Relaxed structures from a DFT study of the fcc Cu(111) / P63/mmc Al3Ir(11-20) junction

They can include metastable forms and reference structures, such as a clean host or a free molecule. Learned potentials proposed many of the starting structures, and made any amorphous part.

The stack (Al60Cu105Ir20), relaxed in r2SCAN under constraints:
185
Lattice="7.4923 0 0 -0.6321 15.4098 0 0 0 33" pbc="T T F"
Cu 2.297 1.599 6.5
Cu 4.794 1.599 6.5
Cu 7.292 1.599 6.5
Cu 1.136 3.8 6.5
Cu 3.633 3.8 6.5
Cu 6.131 3.8 6.5
Cu -0.025 6.002 6.5
Cu 2.473 6.002 6.5
Cu 4.97 6.002 6.5
Cu 1.312 8.203 6.5
Cu 3.81 8.203 6.5
Cu 6.307 8.203 6.5
Cu 0.152 10.405 6.5
Cu 2.649 10.405 6.5
Cu 5.146 10.405 6.5
Cu 1.488 12.606 6.5
Cu 3.986 12.606 6.5
Cu 6.483 12.606 6.5
Cu 0.328 14.807 6.5
Cu 2.825 14.807 6.5
Cu 5.323 14.807 6.5
Cu 1.07 0.839 8.568
Cu 3.568 0.839 8.568
Cu 6.065 0.839 8.568
Cu -0.09 3.04 8.568
Cu 2.407 3.04 8.568
Cu 4.905 3.04 8.568
Cu 1.247 5.242 8.568
Cu 3.744 5.242 8.568
Cu 6.242 5.242 8.568
Cu 0.086 7.443 8.568
Cu 2.583 7.443 8.568
Cu 5.081 7.443 8.568
Cu 1.423 9.645 8.568
Cu 3.92 9.645 8.568
Cu 6.418 9.645 8.568
Cu 0.262 11.846 8.568
Cu 2.76 11.846 8.568
Cu 5.257 11.846 8.568
Cu 1.599 14.047 8.568
Cu 4.096 14.047 8.568
Cu 6.594 14.047 8.568
Cu 2.342 0.077 10.628
Cu 4.836 0.081 10.626
Cu 7.331 0.075 10.63
Cu 1.175 2.274 10.634
Cu 3.666 2.279 10.646
Cu 6.169 2.268 10.626
Cu 0.029 4.474 10.614
Cu 2.52 4.49 10.639
Cu 5.014 4.469 10.617
Cu 1.355 6.686 10.638
Cu 3.842 6.682 10.634
Cu 6.349 6.663 10.616
Cu 0.193 8.88 10.611
Cu 2.696 8.879 10.627
Cu 5.189 8.878 10.624
Cu 1.528 11.075 10.618
Cu 4.031 11.083 10.626
Cu 6.515 11.088 10.634
Cu 0.365 13.275 10.616
Cu 2.861 13.277 10.623
Cu 5.362 13.291 10.641
Cu 6.477 8.075 12.643
Cu 2.422 1.492 12.721
Cu 4.918 1.51 12.715
Cu 7.417 1.501 12.72
Cu 1.328 3.707 12.69
Cu 3.799 3.729 12.718
Cu 6.311 3.704 12.652
Cu 0.127 5.894 12.696
Cu 2.608 5.938 12.748
Cu 5.084 5.89 12.668
Cu 1.472 8.135 12.698
Cu 3.967 8.12 12.718
Cu 0.277 10.323 12.673
Cu 2.815 10.312 12.683
Cu 5.281 10.297 12.708
Cu 1.617 12.481 12.682
Cu 4.139 12.51 12.705
Cu 6.619 12.521 12.719
Cu 0.482 14.703 12.663
Cu 3.004 14.705 12.667
Cu 5.475 14.736 12.719
Cu 0.166 3.005 14.736
Cu 5.152 2.976 14.744
Cu 6.313 5.144 14.706
Cu 5.288 7.305 14.693
Cu 6.537 9.425 14.674
Cu 1.551 9.66 14.696
Cu 2.907 11.792 14.742
Cu 1.801 13.935 14.659
Cu 1.132 0.682 14.767
Cu 3.657 0.668 14.786
Cu 6.141 0.793 14.846
Cu 2.667 2.871 14.801
Cu 1.366 5.108 14.78
Cu 0.336 7.326 14.769
Cu 5.429 11.673 14.822
Cu 0.362 11.77 14.821
Cu 4.314 13.898 14.832
Cu 6.759 13.974 14.752
Cu 3.814 5.191 14.888
Cu 2.766 7.439 14.85
Cu 4.051 9.554 14.916
Al 4.361 3.774 16.849
Al 4.281 7.714 16.824
Al 4.097 11.31 16.838
Al 2.098 1.279 16.887
Al 6.9 2.332 16.896
Al 1.9 6.275 16.907
Al 1.701 8.868 16.947
Al 6.765 10.152 16.938
Al 6.489 12.748 16.897
Al 4.035 15.327 16.851
Al 7.02 5.039 17.012
Al 1.399 13.977 17.038
Ir 6.773 7.598 17.119
Ir 1.609 11.423 17.13
Ir 6.54 15.248 17.148
Ir 1.86 3.78 17.151
Al 3.24 2.434 19.042
Al 5.541 6.281 18.995
Al 5.484 8.897 19.026
Al 2.91 10.132 19.046
Al 2.857 12.743 19.01
Al 5.312 13.984 19.048
Al 5.795 1.182 19.069
Ir 5.64 3.732 19.051
Al 3.079 5.042 19.064
Al 0.552 7.548 19.121
Ir 3.043 7.588 19.069
Ir 5.351 11.438 19.068
Al 0.346 11.485 19.133
Ir 2.759 15.294 19.056
Al 0.629 3.667 19.154
Al 0.275 15.354 19.155
Al 2.064 1.197 21.234
Al 6.975 2.42 21.243
Ir 1.955 3.729 21.247
Al 4.436 3.732 21.199
Al 6.838 5.06 21.185
Al 1.849 6.269 21.22
Al 4.277 7.586 21.197
Ir 6.76 7.588 21.239
Al 1.729 8.9 21.207
Al 6.663 10.123 21.204
Ir 1.641 11.437 21.242
Al 4.123 11.44 21.2
Al 6.543 12.758 21.219
Al 1.553 13.966 21.191
Al 3.962 15.282 21.202
Ir 6.442 15.297 21.247
Al 5.773 1.191 23.333
Al 3.256 2.423 23.333
Al 0.704 3.739 23.333
Ir 5.718 3.731 23.333
Al 3.133 5.049 23.333
Al 5.58 6.271 23.333
Al 0.517 7.581 23.333
Ir 2.995 7.588 23.333
Al 5.457 8.896 23.333
Al 2.94 10.128 23.333
Al 0.388 11.443 23.333
Ir 5.402 11.436 23.333
Al 2.817 12.753 23.333
Al 5.264 13.975 23.333
Al 0.201 15.285 23.333
Ir 2.679 15.293 23.333
Al 2.027 1.191 25.453
Al 7.002 2.423 25.453
Ir 1.972 3.731 25.453
Al 4.45 3.739 25.453
Al 6.879 5.049 25.453
Al 1.834 6.271 25.453
Al 4.263 7.581 25.453
Ir 6.741 7.588 25.453
Al 1.711 8.896 25.453
Al 6.686 10.128 25.453
Ir 1.656 11.436 25.453
Al 4.134 11.443 25.453
Al 6.563 12.753 25.453
Al 1.518 13.975 25.453
Al 3.947 15.285 25.453
Ir 6.425 15.293 25.453

The stack (Al60Cu105Ir20), relaxed in r2SCAN under constraints:
185
Lattice="7.4923 0 0 -0.6321 15.4098 0 0 0 33" pbc="T T F"
Cu 2.297 1.599 6.5
Cu 4.794 1.599 6.5
Cu 7.292 1.599 6.5
Cu 1.136 3.8 6.5
Cu 3.633 3.8 6.5
Cu 6.131 3.8 6.5
Cu -0.025 6.002 6.5
Cu 2.473 6.002 6.5
Cu 4.97 6.002 6.5
Cu 1.312 8.203 6.5
Cu 3.81 8.203 6.5
Cu 6.307 8.203 6.5
Cu 0.152 10.405 6.5
Cu 2.649 10.405 6.5
Cu 5.146 10.405 6.5
Cu 1.488 12.606 6.5
Cu 3.986 12.606 6.5
Cu 6.483 12.606 6.5
Cu 0.328 14.807 6.5
Cu 2.825 14.807 6.5
Cu 5.323 14.807 6.5
Cu 1.07 0.839 8.568
Cu 3.568 0.839 8.568
Cu 6.065 0.839 8.568
Cu -0.09 3.04 8.568
Cu 2.407 3.04 8.568
Cu 4.905 3.04 8.568
Cu 1.247 5.242 8.568
Cu 3.744 5.242 8.568
Cu 6.242 5.242 8.568
Cu 0.086 7.443 8.568
Cu 2.583 7.443 8.568
Cu 5.081 7.443 8.568
Cu 1.423 9.645 8.568
Cu 3.92 9.645 8.568
Cu 6.418 9.645 8.568
Cu 0.262 11.846 8.568
Cu 2.76 11.846 8.568
Cu 5.257 11.846 8.568
Cu 1.599 14.047 8.568
Cu 4.096 14.047 8.568
Cu 6.594 14.047 8.568
Cu 2.336 0.07 10.617
Cu 4.842 0.079 10.626
Cu 7.323 0.082 10.634
Cu 1.172 2.268 10.617
Cu 3.669 2.272 10.625
Cu 6.169 2.286 10.643
Cu 0.013 4.478 10.631
Cu 2.517 4.481 10.629
Cu 5.011 4.486 10.628
Cu 1.348 6.678 10.634
Cu 3.84 6.683 10.646
Cu 6.343 6.672 10.626
Cu 0.202 8.877 10.615
Cu 2.693 8.892 10.64
Cu 5.186 8.873 10.619
Cu 1.53 11.09 10.636
Cu 4.017 11.086 10.633
Cu 6.523 11.068 10.616
Cu 0.366 13.282 10.613
Cu 2.868 13.281 10.628
Cu 5.363 13.282 10.627
Cu 2.421 1.477 12.682
Cu 4.944 1.506 12.711
Cu 7.42 1.515 12.721
Cu 1.29 3.694 12.665
Cu 3.812 3.7 12.671
Cu 6.283 3.731 12.725
Cu 0.095 5.906 12.72
Cu 2.593 5.899 12.722
Cu 5.089 5.919 12.718
Cu 1.495 8.109 12.693
Cu 3.967 8.132 12.722
Cu 6.481 8.107 12.655
Cu 0.306 10.302 12.691
Cu 2.784 10.342 12.742
Cu 5.259 10.299 12.668
Cu 1.638 12.537 12.704
Cu 4.136 12.523 12.721
Cu 6.644 12.476 12.651
Cu 0.46 14.727 12.669
Cu 2.998 14.717 12.675
Cu 5.463 14.702 12.71
Cu 3.697 0.784 14.735
Cu 2.618 2.93 14.67
Cu 0.332 7.405 14.748
Cu 6.497 9.557 14.688
Cu 5.446 11.714 14.711
Cu 6.741 13.834 14.671
Cu 1.755 14.07 14.69
Cu 6.215 0.657 14.835
Cu 1.151 0.76 14.809
Cu 5.129 2.89 14.848
Cu 0.081 2.965 14.761
Cu 1.293 5.08 14.761
Cu 3.816 5.081 14.779
Cu 6.296 5.198 14.84
Cu 2.83 7.28 14.814
Cu 5.319 7.395 14.758
Cu 1.548 9.511 14.768
Cu 0.496 11.727 14.789
Cu 2.921 11.837 14.849
Cu 3.996 9.599 14.879
Cu 4.247 13.951 14.914
Al 4.818 0.318 16.837
Al 4.369 12.115 16.833
Al 7.211 1.746 16.901
Al 4.752 4.304 16.853
Al 2.202 5.689 16.892
Al 6.998 6.739 16.894
Al 4.438 8.147 16.852
Al 1.981 10.684 16.906
Al 1.751 13.273 16.944
Al 6.814 14.559 16.946
Al 2.107 2.975 17.029
Al 7.092 9.444 17.022
Ir 2.327 0.418 17.128
Ir 6.858 12.002 17.126
Ir 7.255 4.243 17.15
Ir 1.938 8.186 17.154
Al 3.568 1.739 19.01
Al 5.623 10.685 19.004
Al 5.564 13.3 19.037
Al 2.991 14.535 19.039
Ir 6.065 0.433 19.071
Al 1.062 0.477 19.131
Al 6.027 2.98 19.054
Ir 3.473 4.289 19.056
Al 5.876 5.588 19.063
Al 3.318 6.84 19.058
Ir 5.719 8.137 19.056
Al 3.162 9.448 19.06
Al 0.634 11.952 19.128
Ir 3.124 11.994 19.072
Al 0.99 4.352 19.156
Al 0.709 8.075 19.158
Ir 2.352 0.433 21.244
Al 4.834 0.435 21.201
Al 7.256 1.754 21.221
Al 2.267 2.962 21.192
Al 4.674 4.282 21.204
Ir 7.156 4.293 21.249
Al 2.14 5.602 21.241
Al 7.051 6.826 21.243
Al 4.516 8.143 21.203
Al 6.921 9.465 21.191
Al 1.931 10.674 21.222
Al 4.356 11.991 21.201
Ir 6.838 11.994 21.243
Al 1.811 13.306 21.208
Al 6.745 14.53 21.208
Ir 2.035 8.134 21.25
Al 1.1 0.44 23.336
Ir 6.114 0.433 23.336
Al 3.529 1.75 23.336
Al 5.975 2.972 23.336
Al 0.912 4.282 23.336
Ir 3.39 4.29 23.336
Al 5.853 5.597 23.336
Al 3.335 6.83 23.336
Al 0.783 8.145 23.336
Ir 5.797 8.137 23.336
Al 3.213 9.455 23.336
Al 5.659 10.677 23.336
Al 0.596 11.987 23.336
Ir 3.074 11.994 23.336
Al 5.536 13.302 23.336
Al 3.019 14.534 23.336
Ir 2.367 0.433 25.456
Al 4.846 0.44 25.456
Al 7.275 1.75 25.456
Al 2.229 2.972 25.456
Al 4.658 4.282 25.456
Ir 7.137 4.29 25.456
Al 2.106 5.597 25.456
Al 7.082 6.83 25.456
Ir 2.051 8.137 25.456
Al 4.53 8.145 25.456
Al 6.959 9.455 25.456
Al 1.913 10.677 25.456
Al 4.342 11.987 25.456
Ir 6.821 11.994 25.456
Al 1.79 13.302 25.456
Al 6.765 14.534 25.456

The stack (Al60Cu105Ir20), relaxed in r2SCAN under constraints:
185
Lattice="7.4923 0 0 -0.6321 15.4098 0 0 0 33" pbc="T T F"
Cu 2.297 1.599 6.5
Cu 4.794 1.599 6.5
Cu 7.292 1.599 6.5
Cu 1.136 3.8 6.5
Cu 3.633 3.8 6.5
Cu 6.131 3.8 6.5
Cu -0.025 6.002 6.5
Cu 2.473 6.002 6.5
Cu 4.97 6.002 6.5
Cu 1.312 8.203 6.5
Cu 3.81 8.203 6.5
Cu 6.307 8.203 6.5
Cu 0.152 10.405 6.5
Cu 2.649 10.405 6.5
Cu 5.146 10.405 6.5
Cu 1.488 12.606 6.5
Cu 3.986 12.606 6.5
Cu 6.483 12.606 6.5
Cu 0.328 14.807 6.5
Cu 2.825 14.807 6.5
Cu 5.323 14.807 6.5
Cu 1.07 0.839 8.568
Cu 3.568 0.839 8.568
Cu 6.065 0.839 8.568
Cu -0.09 3.04 8.568
Cu 2.407 3.04 8.568
Cu 4.905 3.04 8.568
Cu 1.247 5.242 8.568
Cu 3.744 5.242 8.568
Cu 6.242 5.242 8.568
Cu 0.086 7.443 8.568
Cu 2.583 7.443 8.568
Cu 5.081 7.443 8.568
Cu 1.423 9.645 8.568
Cu 3.92 9.645 8.568
Cu 6.418 9.645 8.568
Cu 0.262 11.846 8.568
Cu 2.76 11.846 8.568
Cu 5.257 11.846 8.568
Cu 1.599 14.047 8.568
Cu 4.096 14.047 8.568
Cu 6.594 14.047 8.568
Cu 2.333 0.077 10.639
Cu 4.828 0.065 10.625
Cu 7.337 0.064 10.613
Cu 1.178 2.284 10.637
Cu 3.662 2.276 10.628
Cu 6.17 2.259 10.614
Cu 0.013 4.475 10.62
Cu 2.509 4.477 10.636
Cu 5.008 4.464 10.621
Cu 1.36 6.68 10.623
Cu 3.862 6.676 10.624
Cu 6.345 6.679 10.631
Cu 0.187 8.868 10.618
Cu 2.689 8.875 10.629
Cu 5.186 8.883 10.64
Cu 1.538 11.075 10.624
Cu 4.034 11.089 10.629
Cu 6.523 11.078 10.622
Cu 0.366 13.275 10.62
Cu 2.86 13.286 10.642
Cu 5.356 13.281 10.625
Cu -0.034 1.486 12.676
Cu 2.442 1.514 12.724
Cu 4.909 1.492 12.671
Cu 1.27 3.723 12.726
Cu 3.759 3.706 12.713
Cu 6.281 3.654 12.659
Cu 0.151 5.924 12.666
Cu 2.661 5.919 12.691
Cu 5.131 5.864 12.688
Cu 1.436 8.112 12.701
Cu 3.952 8.091 12.705
Cu 6.425 8.101 12.722
Cu 0.311 10.294 12.657
Cu 2.846 10.305 12.682
Cu 5.317 10.319 12.712
Cu 1.62 12.488 12.693
Cu 4.111 12.524 12.719
Cu 6.591 12.517 12.688
Cu 0.483 14.678 12.685
Cu 2.971 14.727 12.732
Cu 5.479 14.718 12.675
Cu 6.501 5.047 14.647
Cu 1.232 0.644 14.723
Cu 6.177 0.805 14.678
Cu 5.045 2.933 14.712
Cu 1.49 5.24 14.738
Cu 1.675 9.642 14.733
Cu 0.278 11.718 14.684
Cu 0.097 2.88 14.806
Cu 2.498 2.932 14.83
Cu 5.154 7.169 14.808
Cu 0.148 7.349 14.782
Cu 2.65 7.432 14.755
Cu 4.196 9.446 14.807
Cu 6.636 9.529 14.779
Cu 5.299 11.736 14.801
Cu 2.859 11.753 14.799
Cu 1.789 13.87 14.783
Cu 4.324 14 14.791
Cu 6.767 13.997 14.786
Cu 3.69 0.755 14.929
Cu 3.934 5.064 14.905
Al 3.788 3.028 16.843
Al 3.562 6.655 16.82
Al 3.478 10.565 16.823
Al 1.346 1.619 16.933
Al 1.063 4.201 16.875
Al 6.014 8.076 16.898
Al 1.018 11.974 16.923
Al 5.865 13.058 16.872
Al 3.201 14.414 16.858
Al 6.443 0.29 17.005
Al 6.059 5.417 16.965
Al 0.881 9.246 16.981
Ir 6.274 2.848 17.122
Ir 1.057 6.711 17.124
Ir 5.991 10.572 17.136
Ir 0.707 14.497 17.146
Al 2.564 0.344 19.044
Al 5.029 1.564 18.999
Al 2.366 5.41 19.001
Al 2.301 8.028 19.01
Al 4.763 9.283 19.038
Ir 2.223 10.585 19.039
Al 4.636 11.894 19.01
Al 0.034 2.86 19.13
Ir 2.523 2.882 19.075
Al 4.941 4.173 19.076
Ir 4.806 6.732 19.052
Al -0.2 6.751 19.123
Al -0.26 10.628 19.137
Al 2.084 13.146 19.077
Ir 4.483 14.433 19.067
Al -0.524 14.392 19.153
Al 6.313 0.35 21.189
Al 1.319 1.559 21.213
Al 3.744 2.861 21.202
Ir 6.226 2.883 21.236
Al 1.214 4.195 21.199
Al 6.143 5.418 21.216
Ir 1.101 6.73 21.234
Al 3.584 6.718 21.187
Al 6.003 8.051 21.204
Al 1.019 9.259 21.187
Al 3.43 10.591 21.187
Ir 5.914 10.585 21.238
Al 0.882 11.896 21.23
Al 5.796 13.118 21.219
Ir 0.794 14.429 21.244
Al 3.273 14.45 21.203
Al 2.601 0.341 23.326
Al 5.047 1.563 23.326
Al -0.016 2.873 23.326
Ir 2.463 2.88 23.326
Al 4.925 4.188 23.326
Al 2.407 5.42 23.326
Al -0.144 6.736 23.326
Ir 4.87 6.728 23.326
Al 2.285 8.046 23.326
Al 4.731 9.268 23.326
Al -0.332 10.578 23.326
Ir 2.146 10.585 23.326
Al 4.609 11.893 23.326
Al 2.091 13.125 23.326
Al -0.461 14.441 23.326
Ir 4.553 14.433 23.326
Al 6.347 0.341 25.447
Al 1.301 1.563 25.447
Al 3.73 2.873 25.447
Ir 6.209 2.88 25.447
Al 1.178 4.188 25.447
Al 6.154 5.42 25.447
Ir 1.123 6.728 25.447
Al 3.602 6.736 25.447
Al 6.031 8.046 25.447
Al 0.985 9.268 25.447
Al 3.414 10.578 25.447
Ir 5.893 10.585 25.447
Al 0.862 11.893 25.447
Al 5.838 13.125 25.447
Ir 0.807 14.433 25.447
Al 3.286 14.441 25.447

The stack (Al60Cu104Ir20), relaxed in r2SCAN under constraints:
184
Lattice="7.4923 0 0 -0.6321 15.4098 0 0 0 33" pbc="T T F"
Cu 2.297 1.599 6.5
Cu 4.794 1.599 6.5
Cu 7.292 1.599 6.5
Cu 1.136 3.8 6.5
Cu 3.633 3.8 6.5
Cu 6.131 3.8 6.5
Cu -0.025 6.002 6.5
Cu 2.473 6.002 6.5
Cu 4.97 6.002 6.5
Cu 1.312 8.203 6.5
Cu 3.81 8.203 6.5
Cu 6.307 8.203 6.5
Cu 0.152 10.405 6.5
Cu 2.649 10.405 6.5
Cu 5.146 10.405 6.5
Cu 1.488 12.606 6.5
Cu 3.986 12.606 6.5
Cu 6.483 12.606 6.5
Cu 0.328 14.807 6.5
Cu 2.825 14.807 6.5
Cu 5.323 14.807 6.5
Cu 1.07 0.839 8.568
Cu 3.568 0.839 8.568
Cu 6.065 0.839 8.568
Cu -0.09 3.04 8.568
Cu 2.407 3.04 8.568
Cu 4.905 3.04 8.568
Cu 1.247 5.242 8.568
Cu 3.744 5.242 8.568
Cu 6.242 5.242 8.568
Cu 0.086 7.443 8.568
Cu 2.583 7.443 8.568
Cu 5.081 7.443 8.568
Cu 1.423 9.645 8.568
Cu 3.92 9.645 8.568
Cu 6.418 9.645 8.568
Cu 0.262 11.846 8.568
Cu 2.76 11.846 8.568
Cu 5.257 11.846 8.568
Cu 1.599 14.047 8.568
Cu 4.096 14.047 8.568
Cu 6.594 14.047 8.568
Cu 2.33 0.077 10.635
Cu 4.806 0.06 10.639
Cu 7.324 0.059 10.591
Cu 6.181 2.249 10.605
Cu 1.195 2.293 10.619
Cu 3.681 2.284 10.617
Cu 0.037 4.484 10.606
Cu 2.531 4.496 10.636
Cu 5.031 4.465 10.604
Cu 1.382 6.702 10.627
Cu 3.879 6.683 10.626
Cu 6.364 6.682 10.615
Cu 0.194 8.882 10.629
Cu 2.696 8.882 10.634
Cu 5.189 8.886 10.644
Cu 1.537 11.077 10.634
Cu 4.038 11.098 10.628
Cu 6.518 11.075 10.623
Cu 0.345 13.256 10.615
Cu 5.33 13.279 10.619
Cu 2.825 13.291 10.684
Cu 0.034 1.474 12.645
Cu 6.333 3.637 12.621
Cu 0.196 5.932 12.638
Cu 0.47 14.657 12.623
Cu 2.494 1.52 12.681
Cu 4.947 1.488 12.679
Cu 1.318 3.735 12.705
Cu 3.802 3.716 12.686
Cu 5.165 5.854 12.657
Cu 2.689 5.961 12.715
Cu 3.948 8.094 12.72
Cu 6.427 8.087 12.7
Cu 1.43 8.17 12.739
Cu 0.31 10.325 12.685
Cu 2.874 10.324 12.671
Cu 5.321 10.32 12.733
Cu 4.032 12.543 12.735
Cu 6.517 12.524 12.682
Cu 5.469 14.732 12.652
Cu 1.539 12.464 12.782
Cu 2.914 14.714 12.859
Cu 6.553 5.02 14.591
Cu 1.5 0.507 14.661
Cu 6.345 0.837 14.658
Cu 5.136 2.955 14.681
Cu 1.55 5.225 14.735
Cu 6.684 9.456 14.747
Cu 6.86 14.042 14.732
Cu 0.193 2.857 14.764
Cu 2.574 2.897 14.779
Cu 5.129 7.107 14.78
Cu 0.109 7.261 14.758
Cu 2.539 7.609 14.834
Cu 4.249 9.352 14.848
Cu 1.813 10.131 14.78
Cu -0.035 11.74 14.76
Cu 4.938 11.691 14.815
Cu 4.439 14.077 14.771
Cu 3.969 5.023 14.869
Cu 3.883 0.802 14.994
Cu 2.426 12.627 15.068
Al 3.431 10.707 16.679
Al 3.823 2.856 16.804
Al 1.106 4.06 16.835
Al 3.571 6.593 16.76
Al 1.05 9.053 16.785
Al 5.871 12.936 16.762
Al 3.233 14.292 16.789
Al 6.414 0.138 16.942
Al 1.33 1.462 16.855
Al 6.05 5.264 16.9
Al 6.102 7.952 16.869
Ir 5.964 10.457 17.045
Al 0.897 11.748 16.964
Ir 0.751 14.312 17.018
Ir 6.311 2.689 17.065
Ir 1.063 6.557 17.079
Al 2.406 5.263 18.933
Al 4.684 9.145 18.89
Al 2.588 0.186 18.956
Al 5.055 1.418 18.954
Ir 2.543 2.725 19.011
Al 4.973 4.026 19.022
Ir 4.817 6.588 18.988
Al 2.262 7.881 18.978
Ir 2.227 10.44 18.979
Al 4.696 11.748 18.959
Al 2.147 12.99 18.986
Al -0.473 14.224 19.047
Ir 4.533 14.289 19.01
Al 0.059 2.708 19.074
Al -0.194 6.562 19.073
Al -0.266 10.358 19.051
Al 6.353 0.2 21.114
Al 1.352 1.411 21.139
Al 3.763 2.719 21.137
Al 1.233 4.048 21.133
Al 3.602 6.57 21.122
Al 5.997 7.919 21.101
Al 1.026 9.117 21.143
Al 3.448 10.444 21.116
Al 0.897 11.748 21.123
Al 5.826 12.977 21.147
Al 3.298 14.307 21.132
Ir 6.24 2.74 21.171
Al 6.159 5.279 21.167
Ir 1.125 6.582 21.174
Ir 5.931 10.444 21.168
Ir 0.816 14.287 21.16
Al 2.62 0.194 23.256
Al 5.067 1.416 23.256
Al 0.004 2.726 23.256
Ir 2.482 2.733 23.256
Al 4.944 4.041 23.256
Al 2.427 5.273 23.256
Al -0.125 6.589 23.256
Ir 4.889 6.581 23.256
Al 2.304 7.899 23.256
Al 4.751 9.121 23.256
Al -0.312 10.431 23.256
Ir 2.166 10.438 23.256
Al 4.628 11.746 23.256
Al 2.111 12.978 23.256
Al -0.441 14.294 23.256
Ir 4.573 14.286 23.256
Al 6.366 0.194 25.377
Al 1.321 1.416 25.377
Al 3.75 2.726 25.377
Ir 6.228 2.733 25.377
Al 1.198 4.041 25.377
Al 6.173 5.273 25.377
Ir 1.143 6.581 25.377
Al 3.621 6.589 25.377
Al 6.05 7.899 25.377
Al 1.005 9.121 25.377
Al 3.434 10.431 25.377
Ir 5.912 10.438 25.377
Al 0.882 11.746 25.377
Al 5.857 12.978 25.377
Ir 0.827 14.286 25.377
Al 3.305 14.294 25.377
